Relaxed structures: amorphous Sb25Ge10Se55S10

A learned potential made each cell by melting and quenching, and DFT then relaxed it at 0 K.

A cell of the glass, with its volume free (Ge10S10Sb24Se54), relaxed in r2SCAN+rVV10:
98
Lattice="14.2921 0 0 0 14.2921 0 0 0 14.2921" pbc="T T T"
Sb 8.082 9.873 0.015
Se 3.813 2.31 0.301
Se 12.284 5.425 0.434
Se 8.125 12.447 0.648
S 11.937 13.199 0.699
Sb 5.484 11.995 0.803
Se 10.049 1.773 0.911
Sb 7.497 1.213 1.08
Se 10.013 5.447 1.056
Se 2.513 11.026 1.204
S 4.355 5.941 1.384
Se 10.357 9.464 1.36
S 7.177 3.69 1.477
Ge 5.005 3.839 1.74
Se 6.215 9.733 1.847
Se 0.892 6.938 2.028
Se 1.088 0.155 2.144
Ge 13.333 13.245 2.435
Ge 10.109 7.391 2.452
Ge 2.714 12.799 2.747
Sb 13.334 5.178 2.843
Se 4.904 13.625 2.861
Ge 2.857 6.147 3.05
Ge 10.286 1.602 3.255
Se 13.183 11.061 3.311
Se 7.944 7.382 3.384
Sb 1.256 9.938 3.413
Se 12.058 7.212 3.833
Se 4.486 3.317 4.014
S 2.427 4.143 3.971
Se 12.173 0.335 4.062
Se 8.272 0.748 4.116
Se 10.754 3.72 4.313
Se 4.092 7.735 4.339
Sb 9.475 12.559 4.354
S 2.258 11.803 4.705
Se 10.563 9.802 4.952
Sb 8.077 4.92 5.099
S 7.368 11.611 5.292
Se 1.619 1.278 5.861
Sb 8.416 8.558 5.868
Se 0.724 8.61 6.119
Se 13.575 3.945 6.366
S 9.651 6.41 6.411
Ge 3.074 8.277 6.427
S 6.353 6.114 6.642
Se 3.362 14.154 6.592
Se 10.247 13.324 6.717
Se 4.317 10.356 6.786
Sb 11.248 2.64 6.868
Se 8.251 3.029 7.032
Se 5.185 1.146 7.346
Sb 11.751 9.382 7.299
Sb 4.154 4.594 7.44
Sb 8.134 12.105 7.6
Ge 0.635 2.488 7.657
Sb 1.047 10.706 7.916
Se 12.897 11.588 7.931
Se 3.297 6.913 8.309
Se 9.451 9.841 8.383
Sb 7.812 5.243 8.52
Se 5.763 9.837 8.598
Se 11.116 4.312 8.936
S 13.631 1.354 9.108
Se 2.173 3.547 9.068
Se 5.56 4.354 9.588
Se 2.267 12.791 9.578
Se 5.477 0.652 9.654
Se 9.225 0.886 9.677
Sb 0.087 6.97 9.978
Se 1.375 9.269 10.112
Se 7.745 7.923 10.296
Se 11.996 7.873 10.301
Sb 5.317 11.786 10.525
Ge 10.051 2.91 10.559
Sb 3.047 0.906 10.746
Sb 13.544 3.259 10.742
Se 7.945 11.775 10.974
Sb 5.458 7.636 11.509
Se 8.273 4.103 11.653
Se 13.881 13.18 11.889
Sb 1.796 11.834 11.967
Sb 9.041 13.873 12.024
S 11.63 2.46 12.059
Se 3.289 5.036 12.079
Sb 8.998 6.568 12.189
Se 10.851 10.888 12.334
Se 4.619 3.068 12.496
Se 4.957 10.03 12.499
Se 0.448 6.688 12.576
Se 7.127 1.152 12.715
Se 0.633 2.204 12.729
Se 3.681 13.616 12.742
Sb 11.897 8.529 12.951
Ge 12.758 11.802 13.425
Se 6.833 6.752 13.606
Sb 1.422 4.464 13.729
Se 13.995 9.814 13.865

A cell of the glass, with its volume free (Ge10S10Sb26Se56), relaxed in r2SCAN+rVV10:
102
Lattice="14.4652 0 0 0 14.4652 0 0 0 14.4652" pbc="T T T"
Se 14.405 8.454 0.23
Se 2.082 5.137 0.279
Sb 3.187 9.856 0.557
S 10.243 13.338 0.65
Se 5.135 3.266 0.74
Se 12.787 5.08 0.99
Se 4.438 13.839 0.989
Se 10.588 2.397 1.053
Sb 7.573 4.287 1.342
Sb 6.846 12.879 1.413
Sb 11.713 7.344 1.544
Se 8.942 9.64 1.635
Se 6.416 6.647 1.716
Sb 11.622 0.272 2.136
Ge 5.226 1.319 2.05
Se 0.889 1.913 2.172
S 12.842 11.296 2.193
Se 3.523 8.094 2.349
Ge 1.601 4.204 2.421
Sb 0.452 12.575 2.683
Se 7.391 0.813 2.803
Se 9.901 5.911 2.824
Ge 8.279 7.652 2.783
Se 6.782 11.369 3.513
Sb 1.188 8.464 3.58
Se 3.609 4.497 3.678
S 0.227 5.277 3.828
Se 11.667 10.866 4.027
Se 3.944 1.423 4.216
Se 10.109 14.016 4.202
Se 12.322 2.644 4.277
Se 1.583 10.94 4.344
Ge 0.006 1.582 4.373
Se 3.572 13.555 4.643
S 14.18 13.836 4.691
S 8.135 8.347 4.886
Se 12.232 8.718 4.883
Ge 5.714 12.556 5.217
Sb 6.307 1.896 5.541
Ge 10.857 1.277 5.608
Sb 1.921 5.016 5.66
Se 6.143 5.267 5.679
Sb 5.856 7.909 5.7
Se 2.12 7.835 5.846
Se 9.282 3.041 5.957
Se 1.237 2.287 6.155
Se 6.981 14.097 6.511
S 5.378 10.917 6.681
S 9.918 11.13 6.686
Se 12.896 4.314 7.02
Sb 12.053 12.438 7.002
Se 13.065 8.996 7.09
S 9.751 6.348 7.237
Sb 3.096 11.8 7.461
Ge 10.564 4.294 7.589
Se 11.279 0.366 7.742
Se 4.757 2.291 7.654
Ge 5.283 4.564 7.755
Se 6.763 8.287 8.14
Sb 10.732 9.505 8.328
Se 0.493 13.047 8.376
Se 3.549 5.854 8.704
Ge 8.163 6.502 8.801
Se 13.591 5.153 9.133
Se 4.247 13.372 9.206
Se 7.099 4.45 9.319
Se 2.892 9.852 9.263
Sb 14.396 10.587 9.536
S 8.568 12.958 9.545
Se 1.511 2.115 9.57
Se 11.838 11.603 9.568
Se 10.282 3.38 9.744
Sb 13.087 2.673 9.908
Sb 7.925 0.69 10.456
Se 6.268 10.237 10.625
Sb 1.43 14.146 10.588
Se 9.032 7.343 10.85
Se 13.215 8.23 10.838
Sb 4.756 5.861 11.033
Sb 4.011 11.445 11.041
Ge 7.609 12.019 11.318
Se 13.327 14.245 11.256
S 4.432 3.523 11.66
Sb 1.961 3.479 11.807
Se 2.48 7.053 11.845
Se 10.054 0.881 11.935
Sb 10.204 5.381 12.172
Se 0.705 11.021 12.217
Se 6.385 13.873 12.203
Se 13.167 3.271 12.454
Se 3.963 8.676 12.79
Se 9.172 11.082 12.826
Sb 12.891 9.672 12.881
Se 2.018 1.29 13.226
Se 7.97 4.339 13.201
Sb 13.882 0.858 13.53
Sb 14.374 6.041 13.602
Se 10.568 7.655 13.667
Sb 7.752 9.104 13.826
Se 0.647 12.562 14.09
Sb 8.935 0.819 14.263
Se 5.629 10.779 14.372

A cell of the glass, with its volume free (Ge10S10Sb24Se54), relaxed in r2SCAN+rVV10:
98
Lattice="14.3138 0 0 0 14.3138 0 0 0 14.3138" pbc="T T T"
Se 9.436 9.461 0.131
Sb 0.464 0.49 0.32
Se 11.174 6.22 0.309
Se 5.359 8.926 0.472
Se 2.103 11.238 0.499
Se 4.516 5.336 0.637
Se 2.393 2.762 1.072
Sb 6.919 6.416 1.059
Se 6.244 12.151 1.165
Sb 0.72 5.62 1.395
Sb 11.905 8.575 1.357
Se 7.954 4.011 1.589
Se 11.644 0.506 1.949
Se 0.199 8.124 1.875
Se 11.987 11.461 1.945
Se 3.09 6.588 2.055
Se 8.036 0.819 2.198
Ge 5.852 10.228 2.4
Sb 4.607 2.683 2.496
Sb 12.011 3.035 2.486
Ge 6.326 13.708 2.946
Se 9.883 11.596 2.978
Se 0.661 12.969 3.198
Se 4.137 0.197 3.296
S 7.528 9.268 3.488
Se 0.001 2.655 3.68
Se 13.572 11.186 3.758
Sb 9.839 14.162 3.822
Se 11.084 8.294 3.904
Se 4.121 10.113 4.016
Se 6.076 6.416 4.23
Se 12.082 6.239 4.348
S 10.569 2.839 4.466
Se 3.284 3.655 4.573
Sb 9.64 5.134 4.6
Sb 13.638 0.377 4.724
Se 7.135 12.689 4.901
Se 7.164 3.151 5.147
Sb 5.952 8.806 5.392
Ge 5.251 4.569 5.457
S 1.299 0.492 6.242
Se 1.22 11.155 6.161
Sb 4.765 12.957 6.257
Se 2.985 7.703 6.425
Se 11.396 12.894 6.773
Se 1.168 4.342 6.993
Sb 11.6 10.428 6.975
S 5.615 0.766 7.104
Se 9.693 5.278 7.206
S 9.247 9.723 7.233
Se 12.427 2.567 7.311
Se 9.143 1.119 7.392
Ge 1.315 9.171 7.377
Sb 7.94 3.418 7.649
Se 13.79 7.672 7.561
Se 4.995 4.856 7.823
Ge 2.795 5.819 7.907
Se 5.789 11.123 7.859
Sb 8.272 11.892 7.885
Sb 0.637 13.29 8.05
Sb 3.611 1.509 8.385
Ge 14.216 3.229 8.713
Se 3.144 13.26 8.839
Ge 10.917 1.591 8.865
Se 1.845 9.682 9.605
Se 12.556 10.615 9.662
Se 5.6 8.396 9.796
Se 0.836 1.438 9.875
Se 11.543 13.951 10.049
S 2.43 6.038 10.1
Sb 13.944 8.344 10.078
Se 13.435 4.736 10.373
Se 8.414 11.5 10.489
Se 5.054 1.196 10.644
S 10.339 2.937 10.557
Se 6.344 3.173 11.04
Se 10.358 7.999 11.064
Sb 4.305 6.942 11.517
Sb 6.8 9.818 11.652
Sb 10.984 10.397 11.87
Se 4.916 11.626 11.966
S 8.369 0.158 12.079
Sb 10.716 1.02 12.111
Sb 0.707 3.676 12.114
S 2.691 8.537 12.575
Se 2.2 0.158 12.711
Sb 0.536 11.423 12.718
Se 7.553 6.385 12.827
Ge 7.422 1.99 12.862
Sb 3.623 2.309 12.975
Se 13.199 9.373 13.135
Se 0.746 6.035 13.18
Ge 9.642 7.432 13.261
Ge 3.802 10.23 13.506
S 13.274 13.075 13.498
Se 13.329 2.518 13.724
Se 9.07 3.388 13.952
Se 5.663 1.165 14.221

A cell of the glass, with its volume free (Ge10S10Sb26Se56), relaxed in r2SCAN+rVV10:
102
Lattice="14.5046 0 0 0 14.5046 0 0 0 14.5046" pbc="T T T"
Se 9.913 11.074 0.031
Sb 2.447 0.545 0.268
Se 10.022 3.515 1.153
Sb 4.14 5.721 1.168
Se 14.251 0.078 1.333
Se 5.697 3.691 1.371
Se 10.598 14.482 1.426
S 2.04 8.869 1.494
Se 7.198 12.958 1.515
Sb 8.113 5.246 1.617
Se 12.796 10.375 1.565
Ge 0.661 10.674 1.597
Se 3.247 13.039 1.66
Ge 0.105 2.398 1.885
Se 2.451 2.463 2.101
Se 9.856 7.541 2.064
Sb 7.891 0.825 2.457
Se 13.914 6.384 2.453
Se 5.625 7.533 2.473
Ge 1.082 7.85 3.217
Se 5.342 1.013 3.458
Sb 10.537 12.852 3.467
Sb 11.89 7.67 3.587
S 13.76 2.991 3.809
Se 1.142 11.362 3.834
Sb 11.568 1.81 4.082
Se 8.128 4.004 4.085
S 2.512 6.49 4.334
Sb 5.653 3.484 4.527
Ge 4.426 7.63 4.527
S 10.835 5.643 4.625
S 0.197 9.48 4.556
Sb 4.78 13.211 4.723
Se 12.54 13.956 4.663
Se 8.845 14.458 4.706
Se 7.566 9.837 4.764
Se 9.932 9.839 5.081
Se 4.161 9.935 5.102
Sb 8 7.247 5.23
Se 2.559 13.949 5.791
Se 14.258 5.622 6.097
Se 5.631 6.537 6.247
Ge 12.004 4.896 6.319
Se 11.549 2.584 6.591
Se 6.5 2.198 6.693
Se 6.241 12.8 6.874
Se 0.405 1.881 6.981
Se 12.859 10.825 7.144
Sb 5.72 10.25 7.243
Sb 2.978 1.55 7.345
Ge 10.004 9.299 7.429
S 8.612 7.591 7.687
Sb 8.067 3.89 7.83
Ge 0.34 4.107 7.782
Se 12.254 8.556 7.751
Se 1.558 8.636 7.886
Sb 0.865 11.132 7.999
Se 12.811 13.736 8.409
Se 11.371 5.666 8.509
Se 9.367 11.296 8.539
Se 2.413 4.653 8.772
Se 4.101 11.389 9.003
Se 9.248 1.986 9.191
Se 13.085 4.283 9.48
Se 2.149 0.589 9.611
Se 4.406 7.287 9.735
Sb 11.678 11.775 9.699
Se 6.073 0.402 9.996
Se 6.613 4.371 9.978
Sb 2.882 9.4 10.077
Sb 12.334 0.831 10.375
Se 0.645 10.778 10.606
Ge 7.413 2.262 10.663
Se 6.348 8.153 10.672
Sb 1.395 3.716 11.042
Sb 13.848 7.223 11.14
Se 10.491 13.707 11.196
Se 9.674 8.99 11.367
Sb 4.012 0.624 11.475
S 11.827 5.93 11.824
Se 14.283 0.06 11.994
Se 7.274 12.1 11.961
S 3.245 12.936 12.098
Se 3.573 3.084 12.291
Se 1.367 6.001 12.273
Se 3.422 9.526 12.752
Ge 5.38 8.195 12.865
Ge 8.392 10.264 12.885
Se 7.818 2.131 12.979
Se 8.599 5.772 13.045
Sb 10.001 3.604 13.069
Sb 10.649 7.457 13.348
S 5.093 6.053 13.415
Se 13.744 8.365 13.47
Sb 13.029 10.866 13.481
S 5.103 0.518 13.893
Sb 12.812 1.063 13.864
Sb 4.907 12.52 14.006
Sb 8.877 13.402 13.98
Se 0.922 11.81 14.079
Se 13.849 3.427 14.37
Se 7.001 9.042 14.382

A cell of the glass, with its volume free (Ge10S10Sb24Se54), relaxed in r2SCAN+rVV10:
98
Lattice="14.368 0 0 0 14.368 0 0 0 14.368" pbc="T T T"
Ge 12.457 3.83 0.08
Se 3.003 11.712 0.335
Se 5.918 8.898 0.366
Se 0.106 5.04 0.526
Se 13.896 9.917 0.715
Sb 7.039 12.522 0.829
Ge 6.848 4.466 0.986
Sb 13.381 12.435 0.991
Se 4.479 5.089 1.267
S 8.655 10.768 1.466
Ge 4.41 10.259 1.608
Se 8.259 0.302 1.705
Sb 2.485 2.652 1.912
S 0.457 1.108 2.101
Se 11.664 3.511 2.323
Sb 9.668 5.959 2.472
Se 4.522 1.141 2.695
S 7.908 4.222 2.891
Se 5.687 11.821 2.91
Sb 14.087 4.382 3.017
Se 3.155 8.933 3.154
Se 7.976 8.01 3.257
Se 11.311 9.252 3.255
Se 14.078 6.923 3.628
Sb 10.648 11.809 3.67
Se 7.639 0.616 3.963
Se 2.095 12.955 4.183
Se 2.944 5.447 4.435
Sb 6.045 6.759 4.526
Ge 3.523 0.383 4.694
Se 10.585 5.771 4.849
Se 4.652 8.928 4.953
Sb 13.68 9.83 4.979
Se 12.846 12.271 5.099
Se 9.438 0.173 5.337
Sb 9.873 8.259 5.319
Se 2.053 2.072 5.58
Se 9.03 11.27 5.606
Se 10.767 2.209 5.701
Sb 1.056 6.675 5.83
Ge 3.537 3.881 6.108
Se 5.868 3.415 6.199
Se 12.711 1.066 6.33
Ge 2.093 12.173 6.429
Se 13.962 4.691 6.624
Se 4.989 14.219 6.567
S 1.262 10.177 6.738
Se 7.027 7.262 6.888
Se 12.285 8.743 6.924
Se 4.437 11.96 6.909
Sb 10.951 11.115 7.635
Se 0.849 13.594 7.861
S 8.767 4.136 8.207
Se 3.119 4.872 8.214
Sb 6.516 5.048 8.219
S 8.959 9.961 8.516
Se 9.781 13.738 8.466
Sb 2.534 1.043 8.746
Sb 11.672 1.248 8.739
Ge 0.79 4.537 8.68
Sb 7.571 1.246 9.155
Se 3.596 8.345 9.283
Sb 5.876 9.542 9.506
Se 0.503 2.444 9.762
Se 10.806 7.091 9.809
Se 12.022 4.099 9.946
Sb 2.65 10.793 9.933
S 0.552 6.28 9.996
Se 6.569 13.358 9.989
Se 12.967 14.063 10.348
Se 5.253 2.4 10.372
Se 11.779 10.813 10.489
Sb 9.524 4.377 10.666
Se 7.25 7.756 10.81
Sb 9.658 9.217 10.835
Se 2.672 13.949 10.933
Sb 10.619 13.096 11.033
Se 9.113 1.776 11.192
Sb 12.712 6.195 11.385
Se 0.686 10.35 11.588
Se 4.696 10.842 11.613
Sb 5.072 0.177 11.741
Se 8.297 11.198 12.134
Sb 6.475 4.557 12.237
Sb 4.435 8.122 12.749
Se 12.878 1.865 13.209
Se 4.064 5.258 13.328
Se 10.766 5.004 13.376
Se 10.525 8.555 13.37
S 0.362 13.264 13.489
Se 2.555 2.007 13.744
Ge 1.519 10.079 13.781
Se 6.806 2.611 13.898
Ge 9.781 10.695 13.914
S 7.579 6.037 13.99
Se 11.142 12.687 13.958
S 2.313 8.036 14.056
Ge 0.466 1.008 14.247

A cell of the glass, with its volume free (Ge10S10Sb26Se56), relaxed in r2SCAN+rVV10:
102
Lattice="14.5535 0 0 0 14.5535 0 0 0 14.5535" pbc="T T T"
S 9.489 2.294 0.101
Se 4.052 12.238 0.069
Se 0.337 11.067 0.559
Sb 6.446 11.476 0.602
Se 2.889 3.153 0.728
Sb 5.303 3.865 1.031
Se 12.718 1.649 1.235
Se 7.14 13.964 1.199
Sb 10.616 0.218 1.305
Sb 12.391 10.936 1.293
Se 9.207 9.508 1.724
Sb 0.32 14.026 2.033
Se 3.15 9.101 2.111
Se 13.991 4.835 2.333
Sb 8.276 6.847 2.326
Se 14.025 7.205 2.488
S 10.767 6.507 2.749
Sb 2.079 6.813 2.667
Se 5.722 1.955 2.921
Sb 10.516 3.975 2.863
Se 5.179 5.731 2.943
Se 12.579 13.041 2.902
Sb 1.039 10.342 3.011
S 5.959 11.048 3.031
Se 3.912 0.377 3.052
S 8.113 4.35 3.11
Ge 7.972 10.255 3.545
Se 9.807 1.008 3.707
Se 0.222 1.491 3.74
Sb 7.859 13.904 3.737
Se 1.797 12.656 3.819
S 2.829 3.725 4.423
Se 9.406 11.976 4.379
Ge 2.423 1.531 4.553
Se 11.563 9.53 4.607
Sb 5.221 3.91 4.857
Sb 5.045 8.208 5.213
S 11.114 3.766 5.312
Se 7.664 8.758 5.343
Se 2.079 7.186 5.363
Sb 10.628 7.151 5.377
Se 6.43 14.37 5.705
Se 1.932 9.501 5.789
Se 12.992 6.674 6.22
Sb 8.966 3.561 6.488
Se 12.112 12.312 6.63
Se 2.794 0.757 6.788
Se 5.688 6.185 6.758
Sb 12.563 9.751 7.023
Sb 6.822 11.831 7.05
Se 13.356 0.999 7.15
Se 4.081 9.746 7.104
Se 0.718 4.148 7.189
Se 10.126 8.991 7.723
Ge 0.907 1.852 7.768
Se 9.521 1.516 8.023
Se 9.487 5.461 8.154
Ge 13.379 13.447 8.226
Sb 12.129 5.097 8.26
Se 8.862 12.658 8.419
S 5.231 13.073 8.449
Se 6.489 9.547 8.815
S 0.817 12.5 8.771
Se 2.249 7.305 8.904
Sb 4.686 6.573 9.231
Se 3.939 4.056 9.474
Sb 1.469 4.867 9.613
Sb 7.157 13.987 9.812
Ge 10.661 8.256 9.933
Se 12.687 7.015 10.009
Se 1.038 1.773 10.146
Ge 9.865 2.309 10.237
S 11.815 3.213 10.546
Se 12.521 13.553 10.455
Sb 2.884 14.463 10.598
S 10.668 10.352 10.742
Se 3.479 11.186 10.731
Ge 5.756 10.539 10.819
Ge 14.521 12.379 10.875
Se 8.954 7.051 11.016
Se 8.042 3.455 11.293
Se 9.674 0.222 11.499
Se 14.31 10.082 11.484
Se 7.123 12.203 11.784
Se 4.47 1.081 12.319
Se 2.44 6.609 12.402
Ge 12.119 10.248 12.417
Se 1.315 13.507 12.468
Se 5.565 8.978 12.646
Sb 3.133 3.342 12.651
Sb 7.888 1.469 12.975
Se 0.117 3.16 13.121
Se 4.535 5.645 13.061
Sb 12.024 2.541 13.204
Sb 9.026 8.457 13.243
Sb 3.268 10.201 13.159
Se 11.7 8.343 13.742
Se 11.662 12.218 13.668
Se 11.735 5.049 13.878
Se 0.877 6.979 14.169
Se 8.347 6.204 14.346
Ge 14.034 4.98 14.457
